Relaxed structures from a DFT study of Si at the coincidence interface of Ir(111) with Si-terminated 3C-SiC(111)

They can include metastable forms and reference structures, such as a clean host or a free molecule. Learned potentials proposed many of the starting structures, and made any amorphous part.

A periodic cell (C36Ir71Si37), relaxed in r2SCAN with the first 30 atoms held:
144
Lattice="8.1561 4.7089 0 -8.1561 4.7089 0 0 0 23.4848" pbc="T T T"
Si -2.705 1.571 20.454
Si -0.006 3.128 20.454
Si -2.704 4.687 20.454
Si 2.733 4.686 20.454
Si -5.423 6.28 20.454
Si 0.014 6.28 20.454
Si -2.725 7.837 20.454
Si 2.712 7.837 20.454
Si 0.015 9.395 20.454
C -1.805 3.129 20.968
C 3.632 3.129 20.968
C 0.914 7.838 20.968
C 0.914 1.559 21.086
C -4.524 4.698 21.055
C 0.914 4.698 21.055
C 6.351 4.698 21.055
C -1.805 6.268 21.086
C 3.632 6.268 21.086
Ir -0.452 0.756 23.014
Ir -4.537 3.143 23.014
Ir 0.901 3.143 23.014
Ir -5.864 5.487 23.014
Ir -3.17 5.465 23.014
Ir -0.427 5.487 23.014
Ir 2.267 5.465 23.014
Ir 5.011 5.487 23.014
Ir -1.818 7.852 23.014
Ir -1.805 3.129 23.057
Ir 3.632 3.129 23.057
Ir 0.914 7.838 23.057
Ir -3.172 2.336 1.739
Ir -0.433 2.342 1.742
Ir 2.266 2.333 1.74
Ir -7.25 4.711 1.741
Ir -4.523 4.696 1.68
Ir -1.813 4.711 1.74
Ir 0.912 4.7 1.68
Ir 3.628 4.711 1.74
Ir 6.347 4.696 1.681
Ir -0.453 7.043 1.739
Ir 2.284 7.049 1.74
Ir -3.152 7.051 1.741
Ir -1.802 1.555 3.927
Ir -5.881 3.919 3.925
Ir -3.165 3.911 3.941
Ir -0.444 3.921 3.928
Ir 2.267 3.913 3.926
Ir 4.99 3.915 3.94
Ir -4.519 6.263 3.929
Ir 0.915 6.269 3.942
Ir -0.452 8.621 3.93
Ir 0.913 1.559 3.964
Ir -1.806 6.268 3.964
Ir 3.631 6.268 3.961
Ir -0.454 0.778 6.149
Ir 0.922 3.135 6.149
Ir -5.88 5.475 6.149
Ir -4.523 3.133 6.152
Ir -1.819 3.138 6.162
Ir 3.647 3.14 6.162
Ir -3.168 5.496 6.164
Ir -0.453 5.476 6.163
Ir 2.27 5.482 6.153
Ir 4.996 5.484 6.153
Ir -1.792 7.835 6.164
Ir 0.916 7.822 6.162
Ir -0.454 2.336 8.346
Ir 2.269 2.356 8.346
Ir -7.229 4.696 8.345
Ir -3.18 2.364 8.372
Ir -4.523 4.707 8.375
Ir -1.781 4.697 8.405
Ir 0.908 4.697 8.376
Ir 3.657 4.704 8.37
Ir 6.357 4.696 8.376
Ir -3.177 7.034 8.405
Ir 2.265 7.03 8.371
Ir -0.455 7.076 8.405
Si 0.915 1.559 10.349
Ir -1.921 1.562 10.592
Ir -0.313 3.716 10.621
Ir -5.824 3.811 10.591
Ir 5.038 3.845 10.601
Ir -3.128 3.992 10.602
Ir 2.331 4.016 10.591
Ir -4.761 6.252 10.622
Ir -1.804 6.269 10.593
Ir 0.829 6.265 10.602
Ir 3.634 6.268 10.562
Ir -0.34 8.838 10.62
Si -2.637 1.558 12.898
Si -5.465 3.193 12.898
Si -0.019 3.178 12.93
Si 5.409 3.198 12.893
Si -2.753 4.632 12.894
Si 2.688 4.635 12.898
Si -5.375 6.267 12.93
Si 0.086 6.265 12.894
Si -0.021 9.361 12.929
C -1.805 6.268 13.41
C 3.633 6.268 13.426
C 0.914 1.559 13.478
C -1.806 3.129 13.602
C 3.634 3.13 13.601
C -4.524 4.697 13.609
C 0.915 4.699 13.609
C 6.35 4.699 13.608
C 0.915 7.836 13.601
Si 0.914 1.559 15.409
Si -1.805 6.268 15.397
Si 3.633 6.268 15.402
Si -1.807 3.128 15.458
Si 3.633 3.131 15.458
Si -4.524 4.696 15.464
Si 0.916 4.699 15.464
Si 6.35 4.7 15.464
Si 0.916 7.837 15.458
C -0.893 1.562 16.062
C -3.62 3.119 16.058
C 1.82 3.122 16.062
C -6.342 4.702 16.062
C -0.906 4.705 16.053
C 4.532 4.706 16.058
C -3.608 6.271 16.053
C 1.83 6.271 16.058
C -0.901 7.828 16.053
Si -0.895 1.561 17.945
Si -3.62 3.122 17.945
Si 1.819 3.124 17.945
Si -6.34 4.701 17.945
Si -0.903 4.704 17.942
Si 4.534 4.704 17.944
Si -3.611 6.27 17.942
Si 1.827 6.27 17.944
Si -0.901 7.831 17.942
C -5.42 3.129 18.559
C 0.017 3.131 18.557
C -2.717 4.706 18.556
C 2.721 4.707 18.559
C -5.433 6.259 18.557
C 0.004 6.26 18.556
C 5.44 6.259 18.559
C -2.702 7.839 18.556
C 0.001 9.415 18.557

A periodic cell (C36Ir71Si37), relaxed in r2SCAN with the first 30 atoms held:
144
Lattice="8.1561 4.7089 0 -8.1561 4.7089 0 0 0 23.4848" pbc="T T T"
Si -2.705 1.571 20.454
Si -0.006 3.128 20.454
Si -2.704 4.687 20.454
Si 2.733 4.686 20.454
Si -5.423 6.28 20.454
Si 0.014 6.28 20.454
Si -2.725 7.837 20.454
Si 2.712 7.837 20.454
Si 0.015 9.395 20.454
C -1.805 3.129 20.968
C 3.632 3.129 20.968
C 0.914 7.838 20.968
C 0.914 1.559 21.086
C -4.524 4.698 21.055
C 0.914 4.698 21.055
C 6.351 4.698 21.055
C -1.805 6.268 21.086
C 3.632 6.268 21.086
Ir -0.452 0.756 23.014
Ir -4.537 3.143 23.014
Ir 0.901 3.143 23.014
Ir -5.864 5.487 23.014
Ir -3.17 5.465 23.014
Ir -0.427 5.487 23.014
Ir 2.267 5.465 23.014
Ir 5.011 5.487 23.014
Ir -1.818 7.852 23.014
Ir -1.805 3.129 23.057
Ir 3.632 3.129 23.057
Ir 0.914 7.838 23.057
Ir -3.177 2.342 1.744
Ir 2.26 2.344 1.744
Ir -0.44 2.353 1.747
Ir -7.257 4.72 1.741
Ir -4.529 4.705 1.678
Ir -1.817 4.719 1.743
Ir 0.906 4.707 1.677
Ir 3.621 4.721 1.743
Ir 6.344 4.706 1.676
Ir -3.16 7.062 1.744
Ir -0.457 7.057 1.748
Ir 2.278 7.06 1.743
Ir -1.814 1.58 3.933
Ir -5.892 3.939 3.927
Ir -3.178 3.932 3.939
Ir -0.453 3.937 3.938
Ir 2.254 3.934 3.931
Ir 4.975 3.934 3.944
Ir -4.533 6.286 3.937
Ir 0.904 6.294 3.948
Ir -0.462 8.647 3.938
Ir 0.904 1.58 3.968
Ir -1.818 6.287 3.961
Ir 3.621 6.289 3.967
Ir -0.467 0.801 6.147
Ir -3.192 5.522 6.145
Ir 2.267 5.516 6.139
Ir -1.813 3.147 6.201
Ir -4.529 3.16 6.157
Ir 0.906 3.154 6.169
Ir 3.615 3.159 6.196
Ir -5.902 5.498 6.155
Ir -0.464 5.5 6.152
Ir 4.99 5.507 6.156
Ir -1.806 7.858 6.157
Ir 0.903 7.863 6.191
Ir -3.202 2.388 8.39
Ir -0.424 2.364 8.441
Ir 2.246 2.374 8.386
Ir -7.245 4.742 8.382
Ir -4.546 4.745 8.377
Ir -1.822 4.744 8.363
Ir 0.907 4.733 8.36
Ir 6.352 4.726 8.364
Ir 3.633 4.752 8.372
Ir -3.198 7.084 8.382
Ir -0.465 7.104 8.388
Ir 2.25 7.076 8.384
Si -0.497 4.041 10.331
Ir -1.954 1.548 10.587
Ir -5.869 3.896 10.599
Ir 4.992 3.916 10.614
Ir -3.09 4.002 10.607
Ir 2.344 4.005 10.574
Ir -4.663 6.285 10.602
Ir 0.779 6.252 10.606
Ir 3.575 6.34 10.569
Ir -1.862 6.363 10.575
Ir -0.399 8.766 10.595
Ir 0.627 1.994 10.954
Si -5.449 3.161 12.879
Si 5.421 3.172 12.882
Si -2.728 4.604 12.892
Si 2.716 4.598 12.873
Si -5.317 6.219 12.898
Si 0.091 6.231 12.895
Si 5.529 6.224 12.883
Si -0.008 9.289 12.894
Si 0.042 3.064 13.011
C -1.79 6.237 13.422
C 3.648 6.233 13.426
C 0.975 1.46 13.479
C -1.76 3.09 13.573
C 3.649 3.095 13.595
C 0.922 4.638 13.574
C -4.492 4.653 13.604
C 6.372 4.668 13.601
C 0.933 7.787 13.598
Si 0.941 1.517 15.434
Si -1.785 3.103 15.447
Si 0.925 4.667 15.449
Si -1.794 6.247 15.395
Si 3.646 6.24 15.391
Si 3.649 3.103 15.45
Si -4.504 4.668 15.458
Si 6.366 4.671 15.455
Si 0.928 7.805 15.452
C -3.599 3.091 16.046
C -0.892 4.681 16.046
C 1.841 6.238 16.045
C -0.873 1.536 16.052
C 1.832 3.094 16.053
C -6.321 4.667 16.062
C 4.546 4.68 16.051
C -3.596 6.246 16.052
C -0.887 7.805 16.052
Si -0.885 1.545 17.943
Si -3.607 3.105 17.938
Si 1.827 3.108 17.944
Si -6.329 4.682 17.948
Si -0.895 4.688 17.939
Si 4.543 4.688 17.94
Si -3.603 6.255 17.941
Si 1.834 6.25 17.938
Si -0.893 7.816 17.941
C 0.024 3.117 18.553
C -2.709 4.692 18.552
C 2.728 4.692 18.554
C -5.426 6.245 18.554
C 0.011 6.246 18.552
C 5.449 6.245 18.554
C -2.695 7.826 18.554
C 2.745 7.821 18.552
C 0.01 9.401 18.554

A periodic cell (C36Ir71Si37), relaxed in r2SCAN with the first 30 atoms held:
144
Lattice="8.1561 4.7089 0 -8.1561 4.7089 0 0 0 23.4848" pbc="T T T"
Si -2.705 1.571 20.454
Si -0.006 3.128 20.454
Si -2.704 4.687 20.454
Si 2.733 4.686 20.454
Si -5.423 6.28 20.454
Si 0.014 6.28 20.454
Si -2.725 7.837 20.454
Si 2.712 7.837 20.454
Si 0.015 9.395 20.454
C -1.805 3.129 20.968
C 3.632 3.129 20.968
C 0.914 7.838 20.968
C 0.914 1.559 21.086
C -4.524 4.698 21.055
C 0.914 4.698 21.055
C 6.351 4.698 21.055
C -1.805 6.268 21.086
C 3.632 6.268 21.086
Ir -0.452 0.756 23.014
Ir -4.537 3.143 23.014
Ir 0.901 3.143 23.014
Ir -5.864 5.487 23.014
Ir -3.17 5.465 23.014
Ir -0.427 5.487 23.014
Ir 2.267 5.465 23.014
Ir 5.011 5.487 23.014
Ir -1.818 7.852 23.014
Ir -1.805 3.129 23.057
Ir 3.632 3.129 23.057
Ir 0.914 7.838 23.057
Ir -0.436 2.342 1.745
Ir 2.267 2.334 1.743
Ir -4.525 4.697 1.677
Ir -1.812 4.709 1.744
Ir 0.912 4.697 1.683
Ir 3.626 4.709 1.744
Ir 6.349 4.697 1.677
Ir -0.452 7.043 1.743
Ir 2.284 7.051 1.744
Ir -3.174 2.333 1.755
Ir -7.248 4.714 1.755
Ir -3.15 7.048 1.756
Ir -1.797 1.556 3.941
Ir -5.878 3.913 3.941
Ir -3.165 3.919 3.942
Ir -0.443 3.918 3.94
Ir 2.269 3.915 3.94
Ir 4.991 3.922 3.94
Ir -4.528 6.265 3.941
Ir 0.916 6.264 3.941
Ir -0.452 8.618 3.941
Ir 0.913 1.56 3.968
Ir -1.804 6.268 3.968
Ir 3.63 6.267 3.968
Ir -0.448 0.778 6.163
Ir -4.51 3.128 6.165
Ir -1.802 3.131 6.201
Ir 0.924 3.141 6.176
Ir 3.631 3.131 6.201
Ir -5.889 5.474 6.165
Ir -3.169 5.495 6.166
Ir -0.437 5.472 6.177
Ir 2.258 5.484 6.178
Ir 4.993 5.482 6.163
Ir -1.801 7.839 6.163
Ir 0.916 7.836 6.201
Ir -3.174 2.345 8.388
Ir -0.432 2.354 8.379
Ir 2.25 2.373 8.382
Ir -7.235 4.71 8.386
Ir -4.523 4.699 8.375
Ir -1.765 4.709 8.381
Ir 3.621 4.704 8.38
Ir 6.352 4.7 8.37
Ir -3.156 7.045 8.386
Ir -0.441 7.041 8.38
Ir 2.263 7.018 8.382
Si 0.915 4.7 8.476
Ir -1.865 1.556 10.598
Ir 0.914 1.574 10.583
Ir -5.857 3.875 10.597
Ir -0.412 3.873 10.596
Ir 5.028 3.864 10.598
Ir -3.142 3.957 10.597
Ir 2.293 3.963 10.595
Ir -4.569 6.267 10.597
Ir -1.791 6.262 10.584
Ir 0.863 6.262 10.596
Ir 3.621 6.261 10.584
Ir -0.419 8.68 10.598
Si -2.633 1.558 12.882
Si -5.463 3.196 12.88
Si -0.018 3.193 12.882
Si 5.407 3.196 12.883
Si -2.753 4.635 12.88
Si 2.683 4.643 12.882
Si -5.353 6.262 12.879
Si 0.077 6.258 12.882
Si -0.032 9.34 12.883
C 0.916 1.554 13.412
C -1.809 6.268 13.412
C 3.635 6.271 13.412
C -1.799 3.13 13.579
C 3.628 3.132 13.578
C -4.523 4.698 13.594
C 0.914 4.698 13.598
C 6.351 4.698 13.593
C 0.913 7.832 13.579
Si 0.914 1.557 15.389
Si -1.802 3.13 15.441
Si 3.63 3.13 15.44
Si -4.524 4.698 15.449
Si 6.351 4.698 15.449
Si -1.806 6.268 15.39
Si 3.634 6.269 15.39
Si 0.914 7.834 15.441
Si 0.914 4.698 15.452
C -0.89 1.562 16.044
C -3.617 3.121 16.044
C 1.818 3.119 16.046
C -6.343 4.702 16.044
C -0.905 4.705 16.046
C 4.532 4.704 16.044
C -3.611 6.272 16.043
C 1.83 6.27 16.046
C -0.9 7.829 16.044
Si -0.893 1.561 17.936
Si -3.618 3.123 17.936
Si 1.818 3.122 17.936
Si -6.341 4.702 17.936
Si -0.904 4.703 17.937
Si 4.534 4.703 17.936
Si -3.612 6.27 17.935
Si 1.827 6.27 17.936
Si -0.9 7.831 17.936
C -5.42 3.13 18.552
C 0.016 3.13 18.552
C -2.717 4.706 18.551
C 2.72 4.705 18.552
C -5.434 6.259 18.551
C 0.004 6.259 18.552
C 5.441 6.259 18.551
C -2.702 7.839 18.551
C 0.001 9.415 18.551

A periodic cell (C36Ir71Si37), relaxed in r2SCAN with the first 30 atoms held:
144
Lattice="8.1561 4.7089 0 -8.1561 4.7089 0 0 0 23.4848" pbc="T T T"
Si -2.705 1.571 20.454
Si -0.006 3.128 20.454
Si -2.704 4.687 20.454
Si 2.733 4.686 20.454
Si -5.423 6.28 20.454
Si 0.014 6.28 20.454
Si -2.725 7.837 20.454
Si 2.712 7.837 20.454
Si 0.015 9.395 20.454
C -1.805 3.129 20.968
C 3.632 3.129 20.968
C 0.914 7.838 20.968
C 0.914 1.559 21.086
C -4.524 4.698 21.055
C 0.914 4.698 21.055
C 6.351 4.698 21.055
C -1.805 6.268 21.086
C 3.632 6.268 21.086
Ir -0.452 0.756 23.014
Ir -4.537 3.143 23.014
Ir 0.901 3.143 23.014
Ir -5.864 5.487 23.014
Ir -3.17 5.465 23.014
Ir -0.427 5.487 23.014
Ir 2.267 5.465 23.014
Ir 5.011 5.487 23.014
Ir -1.818 7.852 23.014
Ir -1.805 3.129 23.057
Ir 3.632 3.129 23.057
Ir 0.914 7.838 23.057
Ir -3.172 2.336 1.743
Ir -0.433 2.342 1.743
Ir -7.246 4.709 1.745
Ir -4.525 4.696 1.677
Ir -1.811 4.71 1.75
Ir 0.912 4.698 1.676
Ir 3.626 4.709 1.745
Ir 6.349 4.701 1.688
Ir -3.151 7.05 1.744
Ir -0.452 7.044 1.744
Ir 2.271 2.333 1.752
Ir 2.28 7.048 1.756
Ir -1.801 1.553 3.936
Ir -5.875 3.921 3.94
Ir -3.164 3.913 3.94
Ir -0.444 3.917 3.937
Ir 2.268 3.915 3.941
Ir 4.993 3.911 3.939
Ir -4.522 6.266 3.936
Ir 0.916 6.264 3.938
Ir -0.446 8.619 3.942
Ir 0.91 1.559 3.971
Ir -1.805 6.266 3.968
Ir 3.639 6.267 3.972
Ir -0.455 0.782 6.167
Ir -4.507 3.131 6.165
Ir -1.799 3.146 6.212
Ir 0.924 3.133 6.166
Ir 3.632 3.13 6.201
Ir -5.882 5.48 6.164
Ir -3.151 5.482 6.18
Ir -0.457 5.471 6.173
Ir 2.269 5.497 6.166
Ir 4.997 5.472 6.166
Ir -1.789 7.838 6.162
Ir 0.926 7.843 6.199
Ir 2.267 2.341 8.388
Ir -3.154 2.36 8.388
Ir -0.447 2.358 8.391
Ir -7.231 4.712 8.387
Ir -4.495 4.7 8.369
Ir 0.884 4.701 8.37
Ir 3.635 4.707 8.389
Ir 6.356 4.698 8.375
Ir -3.146 7.033 8.372
Ir -0.452 7.044 8.37
Ir 2.282 7.041 8.386
Si -1.826 4.704 8.45
Ir -1.793 6.213 10.519
Ir 0.931 1.55 10.597
Ir -1.851 1.56 10.603
Ir -5.854 3.855 10.598
Ir -0.414 3.868 10.614
Ir 2.307 3.947 10.598
Ir 5.037 3.856 10.6
Ir -3.125 3.955 10.592
Ir -4.555 6.257 10.596
Ir 0.857 6.258 10.596
Ir 3.636 6.258 10.586
Ir -0.416 8.668 10.595
Si -2.635 1.556 12.886
Si -5.469 3.194 12.883
Si -0.037 3.193 12.891
Si 5.411 3.193 12.885
Si -2.748 4.637 12.881
Si 2.684 4.63 12.882
Si -5.35 6.265 12.878
Si 0.076 6.266 12.884
Si -0.036 9.338 12.881
C 0.912 1.558 13.399
C -1.806 6.272 13.422
C 3.63 6.266 13.405
C -1.81 3.128 13.593
C 3.632 3.128 13.587
C -4.524 4.696 13.59
C 0.911 4.696 13.591
C 6.35 4.699 13.597
C 0.912 7.836 13.587
Si 0.913 1.558 15.389
Si -1.807 3.129 15.449
Si 3.632 3.128 15.444
Si -4.524 4.698 15.448
Si 0.911 4.697 15.45
Si -1.806 6.269 15.39
Si 3.631 6.267 15.389
Si 0.911 7.837 15.445
Si 6.351 4.698 15.452
C -0.89 1.562 16.047
C -3.622 3.119 16.046
C 1.816 3.119 16.044
C -6.343 4.704 16.044
C -0.906 4.704 16.049
C 4.531 4.704 16.046
C -3.611 6.27 16.047
C 1.827 6.269 16.044
C -0.902 7.83 16.049
Si -0.892 1.56 17.938
Si -3.621 3.122 17.937
Si 1.817 3.122 17.936
Si -6.342 4.703 17.936
Si -0.904 4.703 17.938
Si 4.533 4.703 17.936
Si -3.613 6.269 17.936
Si 1.825 6.269 17.936
Si -0.901 7.832 17.938
C -5.422 3.13 18.552
C 0.017 3.13 18.553
C -2.719 4.705 18.552
C 2.719 4.705 18.552
C -5.434 6.259 18.552
C 0.003 6.259 18.553
C 5.441 6.259 18.552
C -2.703 7.839 18.552
C 0.001 9.415 18.553

A periodic cell (C36Ir72Si37), relaxed in r2SCAN with the first 30 atoms held:
145
Lattice="8.1561 4.7089 0 -8.1561 4.7089 0 0 0 23.4848" pbc="T T T"
Si -2.705 1.571 20.454
Si -0.006 3.128 20.454
Si -2.704 4.687 20.454
Si 2.733 4.686 20.454
Si -5.423 6.28 20.454
Si 0.014 6.28 20.454
Si -2.725 7.837 20.454
Si 2.712 7.837 20.454
Si 0.015 9.395 20.454
C -1.805 3.129 20.968
C 3.632 3.129 20.968
C 0.914 7.838 20.968
C 0.914 1.559 21.086
C -4.524 4.698 21.055
C 0.914 4.698 21.055
C 6.351 4.698 21.055
C -1.805 6.268 21.086
C 3.632 6.268 21.086
Ir -0.452 0.756 23.014
Ir -4.537 3.143 23.014
Ir 0.901 3.143 23.014
Ir -5.864 5.487 23.014
Ir -3.17 5.465 23.014
Ir -0.427 5.487 23.014
Ir 2.267 5.465 23.014
Ir 5.011 5.487 23.014
Ir -1.818 7.852 23.014
Ir -1.805 3.129 23.057
Ir 3.632 3.129 23.057
Ir 0.914 7.838 23.057
Ir -3.172 2.341 1.726
Ir -0.43 2.343 1.728
Ir 2.265 2.339 1.728
Ir -7.247 4.713 1.726
Ir -4.526 4.701 1.667
Ir -1.811 4.715 1.728
Ir 0.913 4.705 1.671
Ir 3.629 4.714 1.727
Ir 6.352 4.699 1.667
Ir -0.45 7.042 1.724
Ir 2.285 7.048 1.726
Ir -3.15 7.055 1.729
Ir -1.807 1.562 3.903
Ir 0.918 1.56 3.935
Ir -5.879 3.921 3.908
Ir -3.178 3.926 3.902
Ir -0.439 3.928 3.9
Ir 2.274 3.926 3.902
Ir 5.002 3.927 3.908
Ir -4.515 6.271 3.908
Ir -1.8 6.277 3.945
Ir 0.919 6.286 3.928
Ir 3.628 6.275 3.947
Ir -0.445 8.627 3.905
Ir -0.441 0.771 6.089
Ir -4.522 3.145 6.131
Ir 0.928 3.142 6.099
Ir -1.838 3.192 6.075
Ir 3.665 3.181 6.101
Ir -5.885 5.482 6.118
Ir -3.17 5.511 6.131
Ir -0.436 5.489 6.141
Ir 2.265 5.498 6.143
Ir 5.004 5.495 6.128
Ir -1.783 7.847 6.128
Ir 0.922 7.857 6.182
Ir -0.618 2.286 8.163
Ir 2.433 2.308 8.226
Ir -3.177 2.375 8.345
Ir -1.802 4.711 8.335
Ir 0.919 4.739 8.338
Ir 3.668 4.726 8.34
Ir -3.139 7.069 8.347
Ir -4.525 4.694 8.367
Ir 6.373 4.686 8.362
Ir -7.229 4.755 8.401
Ir -0.444 7.064 8.366
Ir 2.288 7.055 8.376
Si 0.837 2.63 9.773
Ir -1.8 6.296 10.526
Ir 3.696 6.297 10.516
Ir -1.824 1.583 10.603
Ir -5.822 3.83 10.617
Ir 5.04 3.869 10.618
Ir -3.127 3.968 10.611
Ir -4.536 6.292 10.562
Ir 0.877 6.289 10.606
Ir -0.432 8.631 10.573
Ir 2.412 4.055 10.723
Ir -0.523 4.021 10.902
Ir 1.045 1.224 11.452
Si -2.638 1.546 12.9
Si -5.473 3.174 12.916
Si 5.398 3.172 12.904
Si -2.744 4.608 12.914
Si 0.08 6.22 12.9
Si 2.692 4.635 12.98
Si -5.3 6.259 12.995
Si -0.096 9.258 13.023
Si -0.06 3.209 13.06
C -1.81 6.247 13.449
C 3.632 6.261 13.468
C 0.886 1.576 13.584
C 3.645 3.122 13.649
C -4.519 4.673 13.634
C 6.312 4.675 13.64
C 0.906 7.796 13.633
C -1.84 3.104 13.667
C 0.928 4.696 13.683
Si -1.808 6.254 15.416
Si 3.633 6.262 15.429
Si 0.915 1.54 15.469
Si -1.821 3.112 15.507
Si 3.635 3.115 15.499
Si -4.522 4.68 15.491
Si 0.916 4.692 15.521
Si 6.338 4.684 15.496
Si 0.912 7.814 15.488
C -0.897 1.546 16.09
C -3.628 3.109 16.093
C 1.819 3.108 16.095
C -6.342 4.683 16.082
C -0.91 4.692 16.083
C 4.526 4.696 16.084
C -3.61 6.255 16.078
C 1.831 6.262 16.092
C -0.905 7.816 16.073
Si -0.897 1.552 17.966
Si -3.624 3.116 17.967
Si 1.819 3.116 17.969
Si -6.341 4.691 17.963
Si -0.907 4.697 17.961
Si 4.531 4.697 17.963
Si -3.612 6.26 17.959
Si 1.826 6.265 17.966
Si -0.903 7.823 17.956
C 0.015 3.124 18.566
C -2.719 4.7 18.568
C 2.719 4.701 18.569
C -5.434 6.25 18.566
C 0.002 6.254 18.565
C 5.438 6.253 18.569
C -2.704 7.832 18.563
C 2.734 7.833 18.572
C 0 9.407 18.565

A slab (C36Ir72Si37, net moment 8.7 μB), relaxed in r2SCAN with the first 30 atoms held:
145
Lattice="8.1561 4.7089 0 -8.1561 4.7089 0 0 0 34.1" pbc="T T F"
Si -2.704 1.57 14.015
Si -0.006 3.127 14.015
Si -2.704 4.686 14.015
Si 2.734 4.686 14.015
Si -5.423 6.279 14.015
Si 0.014 6.279 14.015
Si -2.725 7.836 14.015
Si 2.713 7.836 14.015
Si 0.015 9.395 14.015
C -1.805 3.128 14.529
C 3.633 3.128 14.529
C 0.914 7.837 14.529
C 0.914 1.558 14.646
C -4.523 4.697 14.616
C 0.914 4.697 14.616
C 6.351 4.697 14.616
C -1.805 6.267 14.646
C 3.633 6.267 14.646
Ir -0.451 0.755 16.574
Ir -4.536 3.142 16.574
Ir -1.805 3.128 16.617
Ir 0.901 3.142 16.574
Ir 3.633 3.128 16.617
Ir -5.864 5.487 16.574
Ir -3.17 5.464 16.574
Ir -0.426 5.486 16.574
Ir 2.267 5.464 16.574
Ir 5.011 5.486 16.574
Ir 0.914 7.837 16.617
Ir -1.818 7.851 16.574
Si 0.008 3.128 6.496
Si -2.711 4.698 6.496
Si 2.726 4.698 6.496
Si -5.43 6.267 6.496
Si 0.007 6.267 6.496
Si 5.445 6.267 6.496
Si -2.71 7.837 6.496
Si 2.727 7.837 6.496
Si 0.007 9.407 6.496
C 0.914 1.558 7.087
C -1.805 3.128 7.083
C 3.633 3.128 7.083
C -4.523 4.697 7.086
C 0.914 4.698 7.087
C 6.351 4.697 7.087
C -1.805 6.267 7.087
C 3.633 6.267 7.087
C 0.914 7.837 7.083
Si 0.914 1.558 8.994
Si -1.805 3.128 8.99
Si 3.633 3.128 8.99
Si -4.523 4.697 8.994
Si 0.914 4.698 8.994
Si 6.351 4.697 8.994
Si -1.805 6.267 8.994
Si 3.633 6.267 8.994
Si 0.914 7.837 8.99
C -0.9 1.56 9.598
C -3.614 3.128 9.598
C 1.823 3.128 9.598
C -6.337 4.695 9.598
C -0.9 4.695 9.598
C 4.538 4.695 9.598
C -3.619 6.269 9.598
C 1.819 6.269 9.598
C -0.896 7.837 9.598
Si -0.9 1.56 11.5
Si -3.615 3.128 11.5
Si 1.822 3.128 11.5
Si -6.337 4.696 11.5
Si -0.899 4.696 11.5
Si 4.538 4.696 11.5
Si -3.618 6.269 11.5
Si 1.819 6.269 11.5
Si -0.897 7.837 11.5
C 0.018 3.127 12.104
C -8.152 4.707 12.104
C -2.715 4.707 12.104
C 2.722 4.707 12.104
C -5.436 6.259 12.104
C 0.001 6.259 12.104
C 5.439 6.259 12.104
C -2.701 7.836 12.104
C 2.737 7.835 12.104
Ir -4.526 4.696 18.726
Ir 0.911 4.696 18.726
Ir 6.349 4.696 18.723
Ir -3.174 2.335 18.791
Ir -0.435 2.34 18.793
Ir 2.263 2.333 18.791
Ir -7.247 4.709 18.793
Ir -1.811 4.712 18.791
Ir 3.625 4.709 18.792
Ir -3.155 7.047 18.793
Ir -0.454 7.042 18.791
Ir 2.286 7.047 18.791
Ir -1.806 1.555 20.984
Ir 0.91 1.556 21.017
Ir -5.881 3.913 20.984
Ir -3.166 3.914 20.985
Ir -0.444 3.914 20.984
Ir 2.272 3.914 20.985
Ir 4.996 3.915 20.983
Ir -4.524 6.266 20.985
Ir -1.805 6.271 21.017
Ir 0.913 6.266 20.985
Ir 3.635 6.265 21.017
Ir -0.449 8.624 20.984
Ir -0.445 0.776 23.224
Ir -4.524 3.131 23.218
Ir -1.805 3.13 23.23
Ir 0.92 3.131 23.218
Ir 3.631 3.128 23.23
Ir -5.879 5.483 23.218
Ir -3.167 5.479 23.219
Ir -0.445 5.477 23.218
Ir 2.266 5.485 23.219
Ir 4.989 5.482 23.224
Ir -1.803 7.834 23.224
Ir 0.915 7.837 23.23
Ir -3.163 2.331 25.433
Ir -0.445 2.33 25.432
Ir 2.275 2.345 25.425
Ir -7.254 4.706 25.432
Ir -4.524 4.698 25.427
Ir -1.805 4.697 25.427
Ir 0.913 4.699 25.427
Ir 3.645 4.706 25.434
Ir 6.351 4.698 25.429
Ir -3.151 7.06 25.434
Ir -0.456 7.06 25.433
Ir 2.272 7.054 25.427
Ir 0.935 1.572 27.597
Ir -5.868 3.919 27.601
Ir -3.176 3.923 27.602
Ir -0.433 3.923 27.601
Ir 2.26 3.919 27.601
Ir -1.804 6.243 27.598
Ir -4.527 6.255 27.601
Ir 0.914 6.253 27.602
Ir 3.611 6.281 27.598
Ir -1.804 1.653 27.667
Ir 4.912 3.868 27.665
Ir -0.364 8.577 27.666
Si 6.352 4.699 29.312
